Relaxed crystal structures

WRu (P-3m1), relaxed in r2SCAN:
{"group": "P-3m1", "cell": {"a": 2.764, "c": 8.965}, "sites": [["W", "2d", "1/3", "2/3", 0.138], ["Ru", "2d", "1/3", "2/3", 0.6225]]}

WRu (C2/m), relaxed in r2SCAN:
{"group": "C2/m", "cell": {"a": 4.673, "b": 2.882, "c": 8.824, "beta": 94.06}, "sites": [["W", "4i", 0.2715, 0, 0.1336], ["Ru", "4i", 0.6548, 0, 0.3775]]}

WRe (C2/m), relaxed in r2SCAN:
{"group": "C2/m", "cell": {"a": 4.557, "b": 3.079, "c": 8.781, "beta": 86.51}, "sites": [["W", "4i", 0.2314, 0, 0.1278], ["Re", "4i", 0.694, 0, 0.3803]]}

WGe (P4/mmm), relaxed in r2SCAN:
{"group": "P4/mmm", "cell": {"a": 3.277, "c": 11.342}, "sites": [["W", "1a", 0, 0, 0], ["Ge", "2h", 0.5, 0.5, 0.1185], ["Ge", "2g", 0, 0, 0.251], ["W", "2h", 0.5, 0.5, 0.3616], ["W", "1b", 0, 0, 0.5]]}

WIr (Pmma), relaxed in r2SCAN:
{"group": "Pmma", "cell": {"a": 4.453, "b": 2.771, "c": 9.69}, "sites": [["Ir", "2f", 0.25, 0.5, 0.9152], ["W", "2e", 0.25, 0, 0.1597], ["Ir", "2e", 0.25, 0, 0.6642], ["W", "2f", 0.25, 0.5, 0.4178]]}

WMo (Cmme), relaxed in PBEsol:
{"group": "Cmme", "cell": {"a": 3.143, "b": 4.446, "c": 8.885}, "sites": [["W", "4g", 0, 0.25, 0.1258], ["Mo", "4g", 0, 0.25, 0.6243]]}

WPd (Pmma), relaxed in PBEsol:
{"group": "Pmma", "cell": {"a": 4.449, "b": 2.712, "c": 4.922}, "sites": [["W", "2e", 0.25, 0, 0.3389], ["Pd", "2f", 0.25, 0.5, 0.8412]]}

WP (P-6m2), relaxed in r2SCAN:
{"group": "P-6m2", "cell": {"a": 3.232, "c": 3.195}, "sites": [["W", "1a", 0, 0, 0], ["P", "1d", "1/3", "2/3", 0.5]]}
